Relaxed structures from a DFT study of BH2OC(CF3)(CHC(CF3)(O)) adsorbed on Rh(211)

They can include metastable forms and reference structures, such as a clean host or a free molecule. Learned potentials proposed many of the starting structures, and made any amorphous part.

A slab (BC5F6H3O2Rh120), relaxed in rev-vdW-DF2 with the first 60 atoms held:
137
Lattice="13.4753 0 0 -2.6951 13.2031 0 0 0 25" pbc="T T F"
Rh 6.738 0 6
Rh -0.27 1.32 6
Rh 6.199 2.641 6
Rh -0.808 3.961 6
Rh 5.66 5.281 6
Rh -1.347 6.601 6
Rh 5.121 7.922 6
Rh -1.887 9.242 6
Rh 4.582 10.562 6
Rh -2.426 11.883 6
Rh 2.156 0.44 6.778
Rh 8.624 1.76 6.778
Rh 1.617 3.081 6.778
Rh 8.085 4.401 6.778
Rh 1.078 5.721 6.778
Rh 7.546 7.042 6.778
Rh 0.539 8.362 6.778
Rh 7.007 9.682 6.778
Rh 0 11.002 6.778
Rh 6.468 12.323 6.778
Rh 11.05 0.88 7.556
Rh 4.043 2.2 7.556
Rh 10.511 3.521 7.556
Rh 3.504 4.841 7.556
Rh 9.972 6.161 7.556
Rh 2.965 7.482 7.556
Rh 9.433 8.802 7.556
Rh 2.426 10.122 7.556
Rh 8.894 11.443 7.556
Rh 1.887 12.763 7.556
Rh 0 0 8.334
Rh 6.468 1.32 8.334
Rh -0.539 2.641 8.334
Rh 5.929 3.961 8.334
Rh -1.078 5.281 8.334
Rh 5.39 6.601 8.334
Rh -1.617 7.922 8.334
Rh 4.851 9.242 8.334
Rh -2.156 10.562 8.334
Rh 4.312 11.883 8.334
Rh 8.894 0.44 9.112
Rh 1.887 1.76 9.112
Rh 8.355 3.081 9.112
Rh 1.347 4.401 9.112
Rh 7.816 5.721 9.112
Rh 0.808 7.042 9.112
Rh 7.277 8.362 9.112
Rh 0.27 9.682 9.112
Rh 6.738 11.002 9.112
Rh -0.269 12.323 9.112
Rh 4.312 0.88 9.89
Rh 10.78 2.2 9.89
Rh 3.773 3.521 9.89
Rh 10.241 4.841 9.89
Rh 3.234 6.161 9.89
Rh 9.702 7.482 9.89
Rh 2.695 8.802 9.89
Rh 9.163 10.122 9.89
Rh 2.156 11.443 9.89
Rh 8.624 12.763 9.89
Rh 12.649 3.955 10.644
Rh 12.112 6.603 10.641
Rh 11.572 9.256 10.628
Rh 4.02 13.198 10.649
Rh 13.191 1.313 10.652
Rh 6.178 2.637 10.65
Rh 5.637 5.28 10.655
Rh 5.103 7.918 10.665
Rh 4.568 10.552 10.655
Rh 11.032 11.879 10.652
Rh 2.135 0.421 11.396
Rh 8.591 1.75 11.393
Rh 1.588 3.077 11.392
Rh 8.052 4.393 11.395
Rh 1.038 5.723 11.402
Rh 7.516 7.033 11.402
Rh 0.505 8.363 11.426
Rh 6.986 9.667 11.4
Rh -0.028 10.984 11.42
Rh 6.434 12.309 11.397
Rh 11.048 0.872 12.175
Rh 4.046 2.196 12.174
Rh 10.504 3.513 12.173
Rh 3.496 4.859 12.184
Rh 9.964 6.154 12.18
Rh 2.924 7.493 12.221
Rh 9.443 8.792 12.186
Rh 2.419 10.112 12.185
Rh 8.891 11.437 12.18
Rh 1.896 12.738 12.194
Rh 0.004 0.002 13.034
Rh 6.478 1.323 13.033
Rh 12.934 2.625 13.032
Rh 5.929 3.965 13.03
Rh 12.377 5.227 12.979
Rh 5.387 6.615 13.045
Rh -1.618 7.958 13.015
Rh 4.844 9.241 13.037
Rh -2.158 10.58 13.01
Rh 4.322 11.88 13.02
Rh 8.886 0.432 13.691
Rh 1.871 1.759 13.686
Rh 8.343 3.082 13.692
Rh 1.338 4.368 13.691
Rh 7.808 5.718 13.708
Rh 7.308 8.34 13.712
Rh 6.734 10.988 13.697
Rh -0.261 12.342 13.692
Rh 0.718 6.97 13.794
Rh 0.226 9.739 13.843
Rh 4.271 0.906 14.405
Rh 10.726 2.175 14.411
Rh 3.721 3.504 14.41
Rh 10.192 4.787 14.425
Rh 3.181 6.119 14.426
Rh 9.12 10.12 14.423
Rh 8.569 12.746 14.415
Rh 9.763 7.463 14.474
Rh 2.561 8.76 14.514
Rh 2.19 11.485 14.46
B -1.282 7.506 15.034
H -0.238 6.438 15.071
H 11.123 6.679 15.393
C -0.039 9.396 15.906
O -1.021 8.375 16.08
C 1.323 8.879 16.285
O 2.608 10.97 16.352
C 2.51 9.661 16.513
F -1.916 10.756 16.521
F 0.024 11.723 16.654
H 1.301 7.895 16.764
C -0.606 10.535 16.789
F 4.831 9.476 17.018
C 3.604 9.098 17.427
F 3.583 7.738 17.48
F -0.519 10.188 18.099
F 3.434 9.55 18.692

A slab (BC5F6H3O2Rh120), relaxed in rev-vdW-DF2 with the first 60 atoms held:
137
Lattice="13.4753 0 0 -2.6951 13.2031 0 0 0 25" pbc="T T F"
Rh 6.738 0 6
Rh -0.27 1.32 6
Rh 6.199 2.641 6
Rh -0.808 3.961 6
Rh 5.66 5.281 6
Rh -1.347 6.601 6
Rh 5.121 7.922 6
Rh -1.887 9.242 6
Rh 4.582 10.562 6
Rh -2.426 11.883 6
Rh 2.156 0.44 6.778
Rh 8.624 1.76 6.778
Rh 1.617 3.081 6.778
Rh 8.085 4.401 6.778
Rh 1.078 5.721 6.778
Rh 7.546 7.042 6.778
Rh 0.539 8.362 6.778
Rh 7.007 9.682 6.778
Rh 0 11.002 6.778
Rh 6.468 12.323 6.778
Rh 11.05 0.88 7.556
Rh 4.043 2.2 7.556
Rh 10.511 3.521 7.556
Rh 3.504 4.841 7.556
Rh 9.972 6.161 7.556
Rh 2.965 7.482 7.556
Rh 9.433 8.802 7.556
Rh 2.426 10.122 7.556
Rh 8.894 11.443 7.556
Rh 1.887 12.763 7.556
Rh 0 0 8.334
Rh 6.468 1.32 8.334
Rh -0.539 2.641 8.334
Rh 5.929 3.961 8.334
Rh -1.078 5.281 8.334
Rh 5.39 6.601 8.334
Rh -1.617 7.922 8.334
Rh 4.851 9.242 8.334
Rh -2.156 10.562 8.334
Rh 4.312 11.883 8.334
Rh 8.894 0.44 9.112
Rh 1.887 1.76 9.112
Rh 8.355 3.081 9.112
Rh 1.347 4.401 9.112
Rh 7.816 5.721 9.112
Rh 0.808 7.042 9.112
Rh 7.277 8.362 9.112
Rh 0.27 9.682 9.112
Rh 6.738 11.002 9.112
Rh -0.269 12.323 9.112
Rh 4.312 0.88 9.89
Rh 10.78 2.2 9.89
Rh 3.773 3.521 9.89
Rh 10.241 4.841 9.89
Rh 3.234 6.161 9.89
Rh 9.702 7.482 9.89
Rh 2.695 8.802 9.89
Rh 9.163 10.122 9.89
Rh 2.156 11.443 9.89
Rh 8.624 12.763 9.89
Rh 6.191 2.641 10.645
Rh 12.653 3.957 10.649
Rh 5.645 5.279 10.648
Rh 5.1 7.916 10.647
Rh 4.561 10.559 10.648
Rh 13.19 1.315 10.65
Rh 12.108 6.596 10.653
Rh 11.568 9.239 10.653
Rh 11.029 11.884 10.657
Rh 4.02 13.2 10.654
Rh 2.117 0.455 11.435
Rh 8.597 1.757 11.399
Rh 1.587 3.071 11.437
Rh 8.061 4.394 11.399
Rh 1.057 5.695 11.424
Rh 7.52 7.032 11.395
Rh 0.509 8.346 11.396
Rh 6.976 9.675 11.395
Rh -0.031 11.005 11.392
Rh 6.437 12.32 11.396
Rh 11.033 0.895 12.201
Rh 4.036 2.204 12.164
Rh 10.513 3.519 12.172
Rh 3.504 4.812 12.202
Rh 9.967 6.139 12.21
Rh 2.971 7.466 12.177
Rh 9.433 8.789 12.188
Rh 2.425 10.134 12.176
Rh 8.885 11.451 12.187
Rh 1.878 12.794 12.202
Rh 6.478 1.329 13.036
Rh 12.922 2.644 12.977
Rh 5.94 3.965 13.031
Rh -1.075 5.294 12.999
Rh 5.384 6.605 13.027
Rh -1.617 7.924 13.034
Rh 4.849 9.244 13.031
Rh 11.313 10.554 13.03
Rh 4.304 11.88 13.029
Rh 10.766 13.188 13.026
Rh 8.867 0.432 13.691
Rh 8.346 3.079 13.694
Rh 7.778 5.725 13.691
Rh 0.803 7.046 13.693
Rh 7.261 8.359 13.691
Rh 0.257 9.675 13.69
Rh 6.72 11.003 13.691
Rh -0.286 12.292 13.678
Rh 1.327 4.409 13.838
Rh 1.784 1.732 13.885
Rh 4.292 0.874 14.436
Rh 3.78 3.505 14.418
Rh 3.208 6.191 14.411
Rh 9.631 7.473 14.422
Rh 2.642 8.801 14.407
Rh 9.099 10.109 14.416
Rh 2.104 11.42 14.409
Rh 8.555 12.743 14.424
Rh 10.825 2.18 14.491
Rh 10.242 4.863 14.477
B 11.695 3.778 15.536
C 1.014 2.434 15.794
C 0.763 3.907 15.81
C 2.223 1.687 16.026
H 0.113 1.854 16.023
H 11.346 2.407 16.048
O -0.599 4.221 16.047
O 3.494 2.152 16.065
H 10.69 4.645 16.092
F -1.732 12.905 16.579
C 2.034 0.454 16.932
F 2.803 4.688 16.899
C 1.443 4.693 16.955
F 1.057 5.987 16.963
F 0.421 12.848 16.958
F 1.828 0.879 18.204
F 1.108 4.161 18.156

A slab (BC5F6H3O2Rh120), relaxed in rev-vdW-DF2 with the first 60 atoms held:
137
Lattice="13.4753 0 0 -2.6951 13.2031 0 0 0 25" pbc="T T F"
Rh 6.738 0 6
Rh -0.27 1.32 6
Rh 6.199 2.641 6
Rh -0.808 3.961 6
Rh 5.66 5.281 6
Rh -1.347 6.601 6
Rh 5.121 7.922 6
Rh -1.887 9.242 6
Rh 4.582 10.562 6
Rh -2.426 11.883 6
Rh 2.156 0.44 6.778
Rh 8.624 1.76 6.778
Rh 1.617 3.081 6.778
Rh 8.085 4.401 6.778
Rh 1.078 5.721 6.778
Rh 7.546 7.042 6.778
Rh 0.539 8.362 6.778
Rh 7.007 9.682 6.778
Rh 0 11.002 6.778
Rh 6.468 12.323 6.778
Rh 11.05 0.88 7.556
Rh 4.043 2.2 7.556
Rh 10.511 3.521 7.556
Rh 3.504 4.841 7.556
Rh 9.972 6.161 7.556
Rh 2.965 7.482 7.556
Rh 9.433 8.802 7.556
Rh 2.426 10.122 7.556
Rh 8.894 11.443 7.556
Rh 1.887 12.763 7.556
Rh 0 0 8.334
Rh 6.468 1.32 8.334
Rh -0.539 2.641 8.334
Rh 5.929 3.961 8.334
Rh -1.078 5.281 8.334
Rh 5.39 6.601 8.334
Rh -1.617 7.922 8.334
Rh 4.851 9.242 8.334
Rh -2.156 10.562 8.334
Rh 4.312 11.883 8.334
Rh 8.894 0.44 9.112
Rh 1.887 1.76 9.112
Rh 8.355 3.081 9.112
Rh 1.347 4.401 9.112
Rh 7.816 5.721 9.112
Rh 0.808 7.042 9.112
Rh 7.277 8.362 9.112
Rh 0.27 9.682 9.112
Rh 6.738 11.002 9.112
Rh -0.269 12.323 9.112
Rh 4.312 0.88 9.89
Rh 10.78 2.2 9.89
Rh 3.773 3.521 9.89
Rh 10.241 4.841 9.89
Rh 3.234 6.161 9.89
Rh 9.702 7.482 9.89
Rh 2.695 8.802 9.89
Rh 9.163 10.122 9.89
Rh 2.156 11.443 9.89
Rh 8.624 12.763 9.89
Rh 13.191 1.313 10.654
Rh 6.175 2.637 10.652
Rh 12.649 3.96 10.651
Rh 5.635 5.278 10.651
Rh 12.112 6.605 10.656
Rh 5.097 7.919 10.652
Rh 11.574 9.241 10.655
Rh 4.566 10.56 10.65
Rh 11.037 11.88 10.656
Rh 4.025 13.198 10.65
Rh 2.135 0.421 11.423
Rh 8.598 1.757 11.386
Rh 1.591 3.062 11.396
Rh 8.05 4.393 11.392
Rh 1.047 5.723 11.392
Rh 7.51 7.033 11.392
Rh 0.507 8.377 11.423
Rh 6.973 9.674 11.391
Rh -0.026 10.997 11.411
Rh 6.447 12.319 11.385
Rh 11.052 0.88 12.177
Rh 4.048 2.175 12.206
Rh 10.509 3.522 12.176
Rh 3.5 4.827 12.178
Rh 9.966 6.162 12.177
Rh 2.955 7.498 12.179
Rh 9.426 8.799 12.175
Rh 2.415 10.142 12.214
Rh 8.888 11.442 12.176
Rh 1.882 12.767 12.221
Rh 13.463 0.016 13.033
Rh 6.484 1.323 13.012
Rh 12.923 2.652 13.026
Rh 5.932 3.962 13.028
Rh 12.392 5.284 13.036
Rh 5.387 6.604 13.034
Rh 11.846 7.911 13.03
Rh 4.852 9.253 13.03
Rh 11.281 10.553 13.003
Rh 4.347 11.899 13.003
Rh 8.893 0.444 13.688
Rh 1.852 1.778 13.69
Rh 8.347 3.08 13.689
Rh 1.323 4.4 13.684
Rh 7.801 5.72 13.691
Rh 0.789 7.031 13.687
Rh 7.259 8.359 13.69
Rh 6.729 11.001 13.691
Rh 0.227 9.671 13.82
Rh -0.339 12.311 13.785
Rh 10.726 2.192 14.416
Rh 3.701 3.542 14.41
Rh 10.184 4.832 14.415
Rh 3.178 6.135 14.402
Rh 9.637 7.469 14.417
Rh 2.672 8.723 14.42
Rh 9.097 10.106 14.415
Rh 8.567 12.749 14.418
Rh 4.296 0.905 14.467
Rh 2.261 11.378 14.537
H -0.397 9.723 15.35
H -0.932 12.01 15.323
B 0.171 11.097 15.465
C 5 0.534 16.447
C 2.791 12.355 16.441
O 3.733 0.852 16.459
F 7.248 1.389 16.599
C 2 11.174 16.619
H 3.865 12.236 16.607
F 5.612 2.837 16.764
O 0.609 11.212 16.798
C 5.975 1.566 17.038
F 2.095 8.81 16.997
F 3.953 9.947 17.245
C 2.613 10.019 17.395
F 5.999 1.435 18.39
F 2.344 10.134 18.711

A slab (BC5F6H3O2Rh120), relaxed in rev-vdW-DF2 with the first 60 atoms held:
137
Lattice="13.4753 0 0 -2.6951 13.2031 0 0 0 25" pbc="T T F"
Rh 6.738 0 6
Rh -0.27 1.32 6
Rh 6.199 2.641 6
Rh -0.808 3.961 6
Rh 5.66 5.281 6
Rh -1.347 6.601 6
Rh 5.121 7.922 6
Rh -1.887 9.242 6
Rh 4.582 10.562 6
Rh -2.426 11.883 6
Rh 2.156 0.44 6.778
Rh 8.624 1.76 6.778
Rh 1.617 3.081 6.778
Rh 8.085 4.401 6.778
Rh 1.078 5.721 6.778
Rh 7.546 7.042 6.778
Rh 0.539 8.362 6.778
Rh 7.007 9.682 6.778
Rh 0 11.002 6.778
Rh 6.468 12.323 6.778
Rh 11.05 0.88 7.556
Rh 4.043 2.2 7.556
Rh 10.511 3.521 7.556
Rh 3.504 4.841 7.556
Rh 9.972 6.161 7.556
Rh 2.965 7.482 7.556
Rh 9.433 8.802 7.556
Rh 2.426 10.122 7.556
Rh 8.894 11.443 7.556
Rh 1.887 12.763 7.556
Rh 0 0 8.334
Rh 6.468 1.32 8.334
Rh -0.539 2.641 8.334
Rh 5.929 3.961 8.334
Rh -1.078 5.281 8.334
Rh 5.39 6.601 8.334
Rh -1.617 7.922 8.334
Rh 4.851 9.242 8.334
Rh -2.156 10.562 8.334
Rh 4.312 11.883 8.334
Rh 8.894 0.44 9.112
Rh 1.887 1.76 9.112
Rh 8.355 3.081 9.112
Rh 1.347 4.401 9.112
Rh 7.816 5.721 9.112
Rh 0.808 7.042 9.112
Rh 7.277 8.362 9.112
Rh 0.27 9.682 9.112
Rh 6.738 11.002 9.112
Rh -0.269 12.323 9.112
Rh 4.312 0.88 9.89
Rh 10.78 2.2 9.89
Rh 3.773 3.521 9.89
Rh 10.241 4.841 9.89
Rh 3.234 6.161 9.89
Rh 9.702 7.482 9.89
Rh 2.695 8.802 9.89
Rh 9.163 10.122 9.89
Rh 2.156 11.443 9.89
Rh 8.624 12.763 9.89
Rh 6.18 2.641 10.647
Rh 11.579 9.238 10.647
Rh 13.177 1.313 10.665
Rh 12.641 3.956 10.654
Rh 5.643 5.285 10.656
Rh 12.104 6.596 10.659
Rh 5.107 7.923 10.657
Rh 4.567 10.554 10.658
Rh 11.033 11.88 10.654
Rh 4.028 13.198 10.65
Rh 2.127 0.435 11.39
Rh 8.6 1.747 11.391
Rh 1.581 3.072 11.393
Rh 8.057 4.407 11.394
Rh 1.044 5.713 11.393
Rh 7.519 7.057 11.421
Rh 0.512 8.353 11.392
Rh -0.025 10.998 11.389
Rh 6.443 12.298 11.422
Rh 6.981 9.677 11.463
Rh 11.057 0.851 12.212
Rh 4.037 2.201 12.176
Rh 10.509 3.516 12.192
Rh 3.5 4.842 12.177
Rh 9.964 6.175 12.185
Rh 2.959 7.479 12.177
Rh 9.441 8.818 12.185
Rh 2.419 10.121 12.178
Rh 8.89 11.438 12.175
Rh 1.887 12.763 12.179
Rh 6.451 1.336 13.021
Rh -0.539 2.637 13.039
Rh 5.924 3.961 13.033
Rh -1.08 5.287 13.036
Rh 5.383 6.595 13.034
Rh 11.856 7.927 13.026
Rh 4.835 9.241 13.03
Rh -2.121 10.56 13.003
Rh 4.291 11.893 13.019
Rh -2.689 13.195 13.037
Rh 8.854 0.47 13.674
Rh 1.874 1.756 13.694
Rh 8.331 3.08 13.683
Rh 1.334 4.398 13.691
Rh 7.802 5.692 13.683
Rh 0.798 7.039 13.694
Rh 0.267 9.679 13.696
Rh -0.271 12.323 13.693
Rh 7.238 8.353 13.81
Rh 6.675 11.023 13.764
Rh 4.258 0.872 14.416
Rh 10.72 2.213 14.417
Rh 3.715 3.509 14.413
Rh 10.186 4.805 14.418
Rh 3.174 6.147 14.416
Rh 2.643 8.788 14.419
Rh 2.105 11.433 14.419
Rh 9.673 7.422 14.486
Rh 9.246 10.175 14.453
Rh 8.51 12.746 14.52
H 6.923 8.202 15.444
B 8.313 8.601 15.683
O 6.417 11.229 15.795
H 9.014 7.327 16.002
C 7.313 12.097 16.248
F 8.266 0.521 16.499
C 9.204 10.394 16.505
C 8.69 11.766 16.515
F -2.047 11.181 16.844
O 8.314 9.338 16.879
F 11.099 9.024 17.042
C 9.383 0.019 17.082
H 9.291 12.509 17.051
C 10.537 10.237 17.237
F 10.239 1.059 17.291
F 6.326 12.754 18.297
F 10.362 10.384 18.577
